Relaxed structures: amorphous SiO2/HfO2 with an oxide layer of 75% Ac and 25% Zr

Each slab has the added oxide between SiO2 below and HfO2 above. Learned potentials melted, quenched and relaxed it. DFT then relaxed only its middle, for up to 12 steps.

A slab (Ac6Hf24O109Si24Zr2), relaxed in r2SCAN:
165
Lattice="10.5 0 0 0 10.5 0 0 0 30" pbc="T T F"
O 9.739 0.756 5.332
O 1.187 9.284 5.462
O 8.251 6.157 5.744
O 9.006 8.667 5.66
O 8.738 3.546 5.759
Si 10.173 9.781 5.919
O 2.245 6.961 6.119
O 3.973 8.956 6.061
O 6.047 0.08 6.177
Si 9.345 2.083 6.243
O 5.645 2.652 6.269
O 3.972 4.904 6.268
O 6.487 8.022 6.33
Si 2.411 8.58 6.334
Si 8.047 7.609 6.457
Si 8.325 4.835 6.681
Si 5.438 9.182 6.737
O 3.032 2.526 6.787
O 0.265 2.458 6.909
Si 4.377 3.445 6.9
Si 6.451 1.424 6.981
Si 2.793 5.747 7.047
O 8.058 1.578 7.103
Si 1.647 2.975 7.541
O 1.712 4.614 7.519
O 6.914 4.845 7.528
O 10.213 9.863 7.54
O 9.506 5.06 7.793
O 2.159 9.079 7.87
O 8.411 7.379 8.066
O 3.34 6.514 8.36
O 5.422 9.258 8.38
O 5.941 1.275 8.514
O 4.755 3.789 8.461
O 0.404 7.352 8.463
Si 0.667 8.96 8.483
Si 9.608 6.411 8.692
Si 6.05 4.673 8.909
O 1.731 2.239 8.971
O 7.954 10.079 9.011
Si 6.352 10.35 9.209
O 5.608 6.143 9.485
O 9.752 1.479 9.597
Si 4.104 6.531 9.731
O 0.102 9.483 9.903
Si 9.285 10.477 9.927
O 6.811 3.977 10.114
Si 0.59 2.277 10.193
O 9.401 6.119 10.264
O 0.12 3.838 10.371
O 6.076 10.396 10.781
O 3.47 6.722 11.126
Si 9.981 4.965 11.362
O 8.665 10.243 11.42
O 1.07 1.605 11.512
Si 7.192 3.591 11.65
O 7.428 2.006 11.675
Si 7.218 0.434 11.849
O 8.554 4.39 12.024
O 5.712 7.071 12.412
O 0.381 5.58 12.485
Si 4.216 6.694 12.738
O 6.123 3.969 12.772
Ac 7.896 7.795 12.902
O 6.914 10.262 13.219
O 3.954 5.229 13.35
O 3.808 2.584 13.451
O 3.256 7.689 13.569
Si 4.744 3.811 13.771
Ac 1.522 1.806 13.854
O 2.035 9.966 14.287
O 8.97 6.508 14.51
Si 3.226 8.96 14.658
O 4.622 9.692 14.729
O 10.141 3.118 14.979
Ac 0.996 6.165 14.97
O 7.082 8.345 15.005
O 10.236 0.213 15.125
O 7.798 1.518 15.181
O 5.371 3.773 15.247
Ac 7.945 4.195 15.193
Zr 6.47 10.277 15.263
O 2.046 4.007 15.818
Si 8.999 0.776 15.985
O 2.614 8.36 16.048
O 10.4 8.128 16.094
Zr 8.425 7.537 16.349
O 7.139 6 16.433
Hf 1.095 9.736 16.413
O 8.204 9.934 16.546
O 1.725 1.369 16.555
Hf 0.514 3.236 16.763
O 10.04 5.168 16.774
O 5.707 0.675 16.877
Ac 3.917 2.517 17.063
O 9.608 1.561 17.302
O 3.932 4.532 18.218
O 8.446 7.077 18.456
O 0.607 9.701 18.474
O 8.331 4.249 18.637
Ac 6.13 5.583 18.639
O 0.977 4.129 18.658
O 1.091 6.843 18.675
Hf 6.263 0.289 18.767
O 4.221 7.092 18.774
Hf 9.867 5.626 18.913
O 7.909 9.572 19.038
O 4.351 9.972 18.991
Hf 9.501 0.405 19.162
Hf 2.728 5.778 19.218
O 7.734 1.551 19.333
O 5.17 1.938 19.257
O 2.443 1.876 19.784
Hf 0.998 8.36 20.242
O 10.011 1.915 20.298
Hf 4.439 8.37 20.311
Hf 1.111 3.146 20.438
Hf 8.105 3.25 20.354
O 6.3 7.434 20.363
Hf 8.159 8.131 20.372
Hf 4.005 0.955 20.495
O 9.89 7.093 20.523
O 2.665 7.306 20.682
O 6.527 4.373 20.777
O 9.796 4.472 20.771
O 2.527 4.59 20.84
O 9.779 9.659 20.807
O 5.889 10.108 20.85
O 2.737 9.83 20.891
O 0.95 3.252 22.487
O 4.475 3.253 22.489
O 7.963 3.25 22.492
O 0.965 8.503 22.485
O 4.485 8.504 22.482
O 7.975 8.502 22.487
O 0.966 0.53 22.678
O 4.471 0.532 22.676
O 7.969 0.532 22.685
O 0.967 5.778 22.685
O 4.473 5.779 22.686
O 7.969 5.781 22.691
Hf 2.718 4.672 22.969
Hf 6.221 4.666 22.978
Hf 9.715 4.666 22.976
Hf 2.719 9.921 22.962
Hf 6.221 9.917 22.966
Hf 9.717 9.916 22.968
Hf 0.962 2.004 24.07
Hf 4.467 2.002 24.07
Hf 7.965 2.003 24.078
Hf 0.971 7.255 24.071
Hf 4.476 7.257 24.07
Hf 7.973 7.257 24.077
O 2.709 3.302 24.437
O 2.726 8.555 24.434
O 6.226 8.554 24.445
O 9.722 8.553 24.448
O 2.716 0.863 24.488
O 6.213 0.857 24.493
O 9.718 0.857 24.495
O 6.215 3.3 24.455
O 9.709 3.3 24.453
O 2.722 6.116 24.494
O 6.22 6.112 24.502
O 9.724 6.11 24.499

A slab (Ac6Hf24O109Si24Zr2), relaxed in r2SCAN:
165
Lattice="10.5 0 0 0 10.5 0 0 0 29" pbc="T T F"
O 0.157 7.94 5.028
O 8.508 2.124 5.061
O 2.84 7.321 5.111
O 8 7.351 5.072
O 0.565 1.267 5.215
O 2.162 9.77 5.225
O 5.884 2.443 5.3
O 5.411 6.386 5.276
O 3.276 1.653 5.432
O 7.429 4.682 5.429
O 9.048 9.944 5.427
Si 1.643 8.293 5.608
Si 9.534 1 5.694
Si 7.337 3.072 5.734
Si 6.974 6.236 5.747
Si 9.2 8.319 5.678
Si 1.981 0.748 5.841
Si 3.934 6.487 5.97
O 3.195 5.057 6.195
Si 4.66 1.943 6.25
O 4.979 0.571 7.066
O 1.437 8.235 7.205
O 9.583 1.3 7.297
O 7.467 2.858 7.342
O 4.41 3.12 7.339
O 7.012 6.582 7.349
O 9.196 7.953 7.281
O 4.149 7.168 7.412
O 1.915 0.639 7.486
Si 3.121 4.091 7.483
O 1.792 3.168 7.615
O 7.395 0.229 7.912
Si 8.22 1.629 8.101
Si 5.835 0.018 8.319
Si 8.152 7.243 8.309
Si 1.863 1.843 8.578
O 5.408 9.023 8.626
Si 1.478 8.068 8.819
Si 4.478 7.725 8.893
O 3.178 4.658 9.048
O 8.768 5.922 8.958
O 3.167 1.585 9.442
O 0.695 6.726 9.417
O 2.987 8.069 9.403
O 7.967 8.328 9.502
O 0.826 9.402 9.48
O 5.664 0.956 9.637
O 0.624 1.891 9.576
O 8.482 2.236 9.599
Si 9.898 5.997 10.097
O 5.23 6.899 10.071
Si 4.426 1.582 10.448
Si 3.261 4.139 10.609
O 9.923 4.467 10.583
O 4.582 3.173 10.791
Si 8.908 3.165 10.888
Si 8.575 8.435 11
Si 0.753 9.638 11.084
Si 0.914 2.036 11.163
O 2.027 3.232 11.329
O 9.287 6.971 11.313
O 9.652 9.575 11.368
O 3.328 5.416 11.566
O 1.335 0.543 11.66
O 4.085 0.704 11.733
O 1.556 8.41 11.729
O 9.983 2.341 11.835
O 7.648 3.547 11.782
O 7.32 8.807 11.931
Zr 5.005 6.53 12.057
O 5.298 4.858 13.055
O 3.646 7.48 13.185
Si 2.022 7.798 13.154
O 1.254 6.413 13.458
Si 6.899 8.742 13.492
Zr 6.637 3.49 13.593
Hf 4.182 0.637 13.693
O 6.45 7.182 13.666
O 5.558 9.559 13.792
O 5.804 1.695 13.886
O 1.726 8.979 14.195
Ac 2.935 4.636 14.263
O 3.125 2.162 14.553
O 8.296 4.196 14.594
O 8.044 9.117 14.599
Ac 9.615 6.308 14.659
O 5.812 3.807 15.517
O 3.626 10.11 15.519
Ac 4.96 8.055 15.838
O 10.432 0.118 15.925
O 0.891 4.967 15.959
O 3.3 6.302 15.991
Hf 1.601 9.501 16.129
O 8.206 1.882 16.153
Hf 8.352 10.432 16.169
O 0.494 7.751 16.276
Hf 7.601 3.891 16.523
O 8.045 6.071 16.612
Ac 4.525 1.777 16.729
Ac 0.453 2.36 16.904
O 6.406 10.183 16.998
Hf 1.665 6.383 17.206
O 2.22 0.369 17.731
O 2.7 3.171 17.705
O 2.623 8.35 17.692
O 9.227 3.819 17.779
O 8.928 9.271 17.776
O 6.267 3.232 18
O 6.305 7.75 18.052
Hf 8.469 7.245 18.177
O 10.285 6.293 18.574
O 10.247 1.251 18.847
O 2.884 5.775 18.849
Hf 6.243 9.647 19.034
O 4.887 0.749 19.101
Hf 2.667 9.66 19.23
O 7.557 0.685 19.467
Hf 2.658 3.969 19.458
Hf 9.449 4.646 19.544
O 7.825 5.931 19.5
Hf 9.499 10.219 19.577
Hf 6.296 2.242 19.67
Ac 5.403 6.178 19.657
O 0.769 3.711 20.025
O 4.461 8.7 19.956
O 7.87 8.679 20.037
O 0.858 9.183 19.953
O 4.522 3.518 20.102
O 7.889 3.384 20.179
O 2.622 4.865 21.716
O 6.119 4.872 21.713
O 9.621 4.866 21.711
O 2.623 10.114 21.715
O 6.12 10.121 21.711
O 9.617 10.117 21.712
O 2.62 2.337 21.907
O 6.119 2.344 21.905
O 9.621 2.34 21.907
O 2.62 7.586 21.909
O 6.12 7.594 21.912
O 9.62 7.589 21.902
Hf 0.871 3.453 22.197
Hf 4.369 3.457 22.197
Hf 7.871 3.458 22.194
Hf 0.871 8.703 22.194
Hf 4.369 8.706 22.199
Hf 7.871 8.708 22.195
Hf 2.619 0.867 23.299
Hf 6.119 0.871 23.296
Hf 9.619 0.868 23.297
Hf 2.619 6.117 23.3
Hf 6.119 6.12 23.3
Hf 9.62 6.119 23.294
O 0.87 2.015 23.726
O 4.369 2.017 23.723
O 7.869 2.018 23.721
O 0.87 4.824 23.668
O 4.371 4.825 23.672
O 7.87 4.826 23.668
O 0.867 7.266 23.723
O 4.368 7.266 23.727
O 7.873 7.268 23.722
O 0.868 10.073 23.666
O 4.371 10.075 23.672
O 7.87 10.076 23.67

A slab (Ac6Hf24O109Si24Zr2), relaxed in r2SCAN:
165
Lattice="10.5 0 0 0 10.5 0 0 0 30" pbc="T T F"
O 2.934 7.616 5.22
O 2.021 5.082 5.374
O 2.283 10.496 5.588
O 10.009 3.853 5.739
O 4.697 5.555 5.778
Si 3.159 6.142 5.904
O 1.854 2.555 5.994
O 7.084 4.106 5.995
Si 2.674 8.983 6.102
Si 1.091 3.98 6.172
O 6.705 0.15 6.353
O 9.384 10.019 6.549
Si 2.622 1.268 6.572
O 4.266 1.364 6.56
Si 8.585 3.684 6.585
Si 6.032 5.204 6.668
O 4.204 9.258 6.679
O 8.49 2.088 6.929
O 6.965 6.523 6.922
O 1.292 8.655 6.933
Si 5.177 0.056 6.959
Si 8.154 0.487 7.08
O 9.471 7.399 7.152
Si 10.236 8.835 7.345
O 2.877 6.383 7.491
O 1.141 4.42 7.738
O 8.774 4.814 7.766
Si 8.352 6.4 7.784
O 2.164 1.002 8.132
O 5.543 4.683 8.142
O 5.476 10.496 8.522
Si 2.068 5.465 8.555
O 8.065 0.122 8.658
O 10.206 9.215 8.925
O 3.211 4.315 9.066
O 5.666 2.492 9.18
Si 4.779 3.9 9.315
O 7.896 6.78 9.263
Si 5.216 1.042 9.74
Si 2.218 1.113 9.699
Si 9.042 9.987 9.792
O 1.584 6.273 9.854
O 3.7 1.47 10.139
O 1.201 2.273 10.11
O 1.871 10.239 10.448
Si 8.325 7.349 10.688
O 8.162 8.96 10.69
O 0.057 4.498 10.84
O 9.645 0.549 10.871
O 4.938 4.14 10.913
O 9.899 7.098 10.859
O 5.761 0.401 11.126
Si 0.552 6.034 11.12
Si 0.994 3.284 11.315
O 7.482 6.615 11.838
O 2.388 3.837 11.925
Si 2.119 9.886 12.001
Si 3.961 4.292 12.212
O 1.874 8.341 12.204
Si 10.053 0.916 12.412
O 0.106 2.489 12.462
O 3.497 0.04 12.574
O 4.155 5.843 12.601
Si 5.142 10.34 12.556
O 0.852 6.041 12.715
O 5.348 8.748 12.789
O 0.881 0.06 12.905
O 8.859 0.729 13.436
O 4.477 3.3 13.382
Si 8.002 6.435 13.389
O 9.152 7.576 13.63
O 5.984 0.52 13.732
O 8.439 4.926 13.692
Hf 4.655 7.236 13.858
Zr 0.805 7.806 13.885
Ac 7.092 2.753 13.965
O 6.757 6.921 14.344
O 2.821 7.94 14.562
Ac 0.338 4.311 14.655
O 2.8 5.135 14.81
Ac 7.794 9.446 14.804
O 1.942 2.595 15.382
Zr 3.806 3.482 15.387
O 10.495 9.024 15.393
O 9.137 2.848 15.53
O 5.811 3.846 15.61
O 0.813 6.603 15.628
O 4.761 7.003 15.89
Ac 1.795 0.289 16.037
O 4.271 1.37 16.02
Hf 2.827 6.607 16.237
O 7.05 1.224 16.265
O 9.008 6.267 16.821
Si 5.543 0.938 16.928
Ac 6.707 5.623 16.944
Hf 10.161 7.731 17.105
Hf 8.827 1.972 17.212
O 3.701 4.856 17.16
O 2.243 8.396 17.241
O 8.413 8.946 17.206
O 5.69 9.809 17.208
O 10.363 0.694 17.414
O 7.499 3.422 18.061
O 5.213 1.6 18.381
O 2.583 0.178 18.644
O 1.474 6.236 18.552
Hf 7.093 9.386 18.616
O 2.07 3.34 18.833
O 9.774 2.888 18.915
O 6.816 7.369 18.918
O 7.954 0.742 19.015
Hf 3.185 5.092 19.045
Hf 3.155 8.739 18.974
O 4.177 6.91 19.144
O 10.204 8.131 19.231
Hf 3.449 1.896 19.319
Hf 7.845 2.737 19.849
O 4.53 3.781 19.859
O 4.905 9.356 19.856
Ac 10.478 0.052 19.952
Hf 0.553 3.488 20.35
Hf 0.602 6.723 20.354
Hf 5.695 7.423 20.526
O 1.699 1.785 20.743
O 2.232 8.311 20.687
O 2.013 5.109 20.767
O 9.881 5.185 20.785
O 7.074 9.155 20.86
O 7.2 4.365 20.968
O 4.201 1.431 21.078
O 9.332 1.94 21.095
O 6.571 1.924 21.535
Hf 5.351 3.769 21.679
O 4.587 5.745 21.698
Hf 5.451 10.403 21.68
O 6.938 6.871 22.099
O 4.893 8.392 22.332
O 1.365 10.201 22.331
O 1.001 3.556 22.456
O 1.22 6.816 22.471
O 9.376 10.176 22.454
Hf 2.577 1.564 22.593
Hf 8.183 1.421 22.745
O 3.625 3.383 22.746
Hf 8.216 5.244 22.711
O 9.262 7.034 22.709
Hf 2.52 5.177 22.77
Hf 2.808 8.601 22.779
O 8.871 3.34 22.95
O 3.804 0.025 23.017
Hf 7.879 8.544 23.116
O 6.876 10.337 23.114
O 6.307 4.757 23.49
Hf 5.433 6.621 23.569
O 3.438 6.768 23.831
Hf 0.184 10.274 24.044
Hf 0.008 3.389 24.15
Hf 0.122 6.927 24.169
O 1.396 1.606 24.256
O 9.392 1.424 24.438
O 1.477 8.652 24.41
O 1.389 5.031 24.479
O 9.412 5.215 24.491
O 6.709 7.747 24.521
O 9.45 8.684 24.594

A slab (Ac6Hf24O109Si24Zr2), relaxed in r2SCAN:
165
Lattice="10.5 0 0 0 10.5 0 0 0 30" pbc="T T F"
O 0.076 7.246 5.278
O 2.615 6.814 5.454
O 7.717 6.801 5.807
O 5.443 2.107 5.944
O 3.907 4.44 5.858
O 1.752 9.341 5.92
O 6.523 4.466 5.995
Si 1.427 7.761 6.029
O 3.986 0.092 6.104
O 5.176 6.732 6.096
Si 9.23 7.217 6.207
Si 3.738 6.014 6.286
O 6.92 10.473 6.29
Si 5.208 3.607 6.421
O 9.103 8.836 6.393
Si 5.449 0.635 6.624
Si 6.545 5.991 6.563
Si 2.524 10.424 6.851
O 1.488 1.186 7.077
Si 8.323 10.082 7.06
O 9.348 0.839 7.262
O 10.342 3.313 7.291
O 9.539 5.99 7.251
O 1.266 7.563 7.646
Si 0.108 1.765 7.772
O 3.376 6.123 7.871
O 5.057 3.62 8.038
Si 10.142 4.735 8.072
O 5.37 0.556 8.243
O 6.45 5.825 8.214
O 2.964 9.984 8.37
O 7.96 9.428 8.487
Si 2.001 6.512 8.642
O 1.083 5.178 8.682
Si 5.653 4.68 9.101
Si 4.172 0.146 9.249
O 9.213 4.271 9.293
O 0.154 1.668 9.379
O 3.704 1.523 10.039
O 6.723 3.808 9.999
O 2.381 7.178 10.045
Si 8.031 9.783 10.082
O 4.703 5.349 10.21
O 9.671 9.846 10.345
O 4.655 9.63 10.417
Si 8.178 4.362 10.481
Si 0.09 0.621 10.621
O 7.33 0.611 10.598
O 8.1 5.902 10.865
O 7.502 8.451 10.871
O 1.622 0.231 10.968
Si 2.708 1.393 11.363
Si 7.502 7.11 11.736
Si 2.367 7.286 11.652
O 8.501 3.435 11.757
Si 4.808 5.52 11.846
O 10.14 1.361 11.976
O 2.204 2.706 12.049
O 0.796 7.305 12.018
Si 4.414 9.592 12.05
Ac 5.99 1.958 12.13
O 5.968 6.674 12.155
O 3.253 6.017 12.265
O 3.2 8.53 12.287
O 3.703 0.562 12.399
O 5.068 4.16 12.601
Si 9.19 2.365 12.777
O 5.735 9.663 12.929
O 8.591 7.291 12.969
Si 10.247 7.546 13.281
O 7.98 1.535 13.429
O 10.231 9.091 13.727
O 10.067 3.083 13.909
Ac 2.075 4.146 14.102
O 0.346 6.482 14.341
Ac 7.792 9.772 14.527
Ac 1.297 0.325 14.752
O 3.296 2.042 14.75
O 6.016 2.031 15.375
O 9.537 0.659 15.648
O 4.325 4.217 15.636
Si 4.513 2.578 15.681
Hf 9.492 2.726 15.926
O 1.666 8.913 15.989
O 2.376 5.846 16.098
O 0.916 2.824 16.181
O 8.954 4.657 16.183
O 6.16 6.681 16.254
Zr 0.878 7.196 16.284
O 9.313 7.633 16.364
O 6.325 9.956 16.489
Hf 4.312 6.004 16.709
Hf 7.977 6.216 16.896
O 4.37 2.118 17.245
Hf 6.374 1.388 17.453
O 8.143 2.414 17.497
O 3.992 7.852 17.599
Zr 5.833 8.732 18.106
Ac 2.293 3.539 18.287
O 1.008 7.636 18.337
O 7.586 7.703 18.367
Ac 9.51 9.241 18.402
O 4.217 5.213 18.461
O 0.388 5.093 18.618
O 7.815 5.242 18.67
O 1.201 10.342 18.674
O 7.341 10.395 18.662
O 4.353 10.065 18.787
Hf 2.616 8.897 18.922
O 0.224 2.4 19.138
Hf 9.232 3.796 19.149
O 5.854 1.867 19.414
O 5.686 7.514 19.929
O 2.719 2.079 20.122
Hf 0.683 6.326 20.194
O 9.459 7.474 20.216
Hf 4.338 0.886 20.339
Hf 0.968 0.99 20.325
Hf 7.553 6.505 20.258
O 2.637 7.45 20.259
Hf 7.599 0.939 20.417
O 8.248 2.723 20.365
Hf 4.242 6.064 20.363
O 9.521 0.048 20.643
O 2.457 4.978 20.725
O 9.54 4.985 20.805
O 2.576 10.109 20.792
O 6.017 5.142 20.856
O 5.976 10.295 20.957
O 7.749 0.946 22.472
O 0.752 0.951 22.475
O 4.243 0.951 22.474
O 0.755 6.198 22.456
O 4.238 6.199 22.457
O 7.749 6.192 22.453
O 0.75 3.669 22.667
O 4.25 3.67 22.668
O 7.75 3.664 22.658
O 0.753 8.923 22.657
O 4.249 8.923 22.657
O 7.75 8.919 22.651
Hf 2.5 4.786 22.946
Hf 6.001 4.78 22.941
Hf 9.5 4.78 22.941
Hf 6.001 10.036 22.95
Hf 2.5 10.042 22.955
Hf 9.502 10.036 22.95
Hf 0.752 7.446 24.042
Hf 4.248 7.448 24.043
Hf 7.751 7.445 24.037
Hf 0.75 2.199 24.062
Hf 4.25 2.2 24.061
Hf 7.75 2.197 24.058
O 2.499 0.904 24.437
O 6 0.901 24.427
O 9.5 0.899 24.43
O 9.502 6.149 24.409
O 2.499 6.153 24.421
O 5.998 6.152 24.408
O 2.5 3.348 24.48
O 6.003 3.346 24.48
O 9.497 3.344 24.479
O 2.501 8.596 24.474
O 6.002 8.592 24.469
O 9.499 8.589 24.467

A slab (Ac6Hf24O109Si24Zr2), relaxed in r2SCAN:
165
Lattice="10.5 0 0 0 10.5 0 0 0 30" pbc="T T F"
O 3.533 9.895 5.344
O 1.272 0.677 5.432
O 3.287 2.171 5.399
O 3.229 7.18 5.693
O 9.991 2.781 5.786
Si 2.821 0.724 5.947
O 2.45 4.68 5.91
O 9.232 0.253 6.136
O 5.011 3.895 6.087
Si 0.002 1.269 6.193
O 7.404 2.807 6.243
Si 3.462 3.5 6.306
Si 3.416 8.642 6.374
Si 2.376 6.126 6.604
Si 8.826 3.444 6.714
O 8.62 5.064 6.813
O 0.836 6.633 6.766
Si 6.089 3.212 7.09
O 1.993 8.897 7.17
O 4.726 8.61 7.307
O 7.237 9.408 7.261
Si 8.752 9.887 7.435
O 6.768 6.92 7.507
O 3.221 0.674 7.553
O 9.786 8.64 7.607
Si 0.744 7.982 7.697
O 0.48 1.343 7.753
O 5.498 1.942 7.913
O 3.233 3.182 7.905
Si 7.53 5.58 7.929
Si 6.188 8.374 7.925
O 6.457 4.384 8.142
O 3.021 6.167 8.119
O 9.069 2.975 8.256
Si 3.953 1.817 8.454
O 8.807 0.345 8.754
Si 9.789 1.639 8.813
O 1.06 7.584 9.222
O 8.301 5.773 9.328
Si 2.533 6.941 9.495
O 6.096 8.629 9.506
O 3.524 8.167 9.868
O 4.109 1.443 10.011
O 10.159 1.694 10.371
Si 4.921 8.466 10.62
O 2.352 5.987 10.775
Si 8.154 6.326 10.823
O 8.413 7.843 10.893
O 6.707 1.36 11.064
Si 5.145 1.019 11.241
O 5.284 7.138 11.46
O 4.921 9.856 11.465
O 1.769 2.757 11.711
Ac 8.571 10.047 11.725
Si 0.309 2.227 11.798
O 7.867 5.306 11.938
O 9.732 3.431 12.302
Si 2.001 6.431 12.306
O 1.458 7.914 12.463
O 4.731 1.729 12.637
O 5.272 4.703 12.701
O 0.012 1.02 12.85
Si 5.002 6.277 12.838
O 0.983 5.311 12.889
Ac 7.066 3.17 13.015
O 3.373 6.281 13.137
O 9.693 8.823 13.301
Si 10.382 4.319 13.524
Ac 3.148 3.499 13.609
O 7.313 0.152 13.755
Si 0.638 8.447 13.825
O 5.751 7.08 13.976
O 0.627 3.247 14.498
O 1.52 9.626 14.505
O 9.305 4.934 14.566
Ac 4.712 0.146 14.747
Hf 0.771 0.966 14.842
O 2.658 1.459 14.815
O 8.5 2.09 14.885
O 0.606 7.216 14.891
Si 8.118 0.476 15.13
O 5.719 2.563 15.493
O 9.503 10.314 15.628
O 3.864 4.536 15.685
O 6.507 5.013 15.828
Hf 6.128 7.053 15.932
Hf 9.635 6.578 16.005
O 8.023 7.655 16.097
O 5.014 8.729 16.086
Zr 9.532 3.248 16.203
Si 5.278 4.009 16.169
O 7.004 0.296 16.311
O 0.298 1.895 16.685
O 4.399 0.932 17.265
O 9.446 4.963 17.258
Zr 6.301 1.667 17.627
O 5.112 6.584 17.613
O 8.113 2.729 17.665
O 5.181 3.608 17.826
O 10.363 7.189 17.775
Ac 9.266 9.292 18.222
Ac 4.141 8.959 18.293
O 2.436 0.28 18.9
O 7.556 0.535 18.917
Hf 3.511 1.939 18.852
Hf 4.229 5.441 18.948
O 2.878 7.01 18.929
O 8.016 7.253 18.921
O 2.72 3.842 18.96
Hf 9.488 5.801 19.156
Hf 9.047 2.145 19.39
O 10.35 0.748 19.548
O 10.261 3.695 19.581
O 5.265 1.456 19.663
O 0.571 8.792 20.053
O 5.797 8.997 20.054
O 5.603 5.913 20.188
O 0.586 5.861 20.332
Hf 1.432 0.053 20.607
Hf 1.551 4.008 20.612
Hf 6.977 7.271 20.6
Hf 1.877 7.363 20.582
Hf 6.692 0.176 20.727
O 2.425 2.051 20.826
O 8.401 5.737 20.905
O 8.045 1.934 21.017
O 2.994 5.469 20.96
O 2.959 9.107 20.966
O 8.126 9.164 20.983
O 4.83 0.313 22.548
O 4.831 3.81 22.549
O 4.832 7.311 22.545
O 10.082 0.303 22.563
O 10.084 3.804 22.565
O 10.084 7.307 22.566
O 2.304 0.307 22.744
O 2.306 3.81 22.747
O 2.303 7.31 22.742
O 7.556 0.316 22.755
O 7.558 3.813 22.754
O 7.56 7.314 22.754
Hf 3.423 2.059 23.03
Hf 8.674 2.063 23.049
Hf 3.422 5.562 23.029
Hf 8.675 5.562 23.05
Hf 3.422 9.059 23.027
Hf 8.674 9.065 23.048
Hf 0.842 0.305 24.142
Hf 6.082 0.315 24.137
Hf 0.843 3.806 24.144
Hf 6.084 3.814 24.137
Hf 0.842 7.307 24.144
Hf 6.084 7.314 24.134
O 4.793 2.066 24.505
O 10.051 2.056 24.518
O 4.791 5.567 24.504
O 10.047 5.555 24.523
O 4.791 9.064 24.501
O 10.047 9.063 24.521
O 1.993 2.056 24.562
O 7.234 2.066 24.572
O 1.989 5.561 24.562
O 7.231 5.564 24.567
O 1.991 9.054 24.562
O 7.231 9.066 24.568
